Relaxed structures from a DFT study of the gas-phase addition MoOF4 + BCl3 → Mo(BCl2O)ClF4

They can include metastable forms and fragments. Learned potentials proposed many of the starting structures.

A free molecule (1 B, 3 Cl, 4 F, 1 Mo and 1 O atoms, singlet), relaxed in ωB97X-D3(BJ):
10
pbc="F F F"
Mo -0.694 0.131 0.855
Cl 1.231 0.522 1.967
F -0.63 -1.651 1.242
F -2.333 -0.168 0.085
F -0.867 1.888 0.389
F -1.568 0.458 2.424
O 0.227 -0.174 -0.699
B 1.16 -0.289 -1.683
Cl 0.648 -0.732 -3.281
Cl 2.827 0.014 -1.298

An intermediate (1 B, 3 Cl, 4 F, 1 Mo and 1 O atoms, singlet), relaxed in ωB97X-D3(BJ):
10
pbc="F F F"
Mo -0.933 0.138 0.59
F -0.806 -0.002 2.405
F -1.339 -1.641 0.602
F -0.68 1.928 0.829
F -2.673 0.479 0.255
O -0.178 0.098 -0.99
Cl 1.499 -0.33 0.901
B 1.305 -0.175 -1.084
Cl 2.184 1.252 -1.665
Cl 1.62 -1.747 -1.843
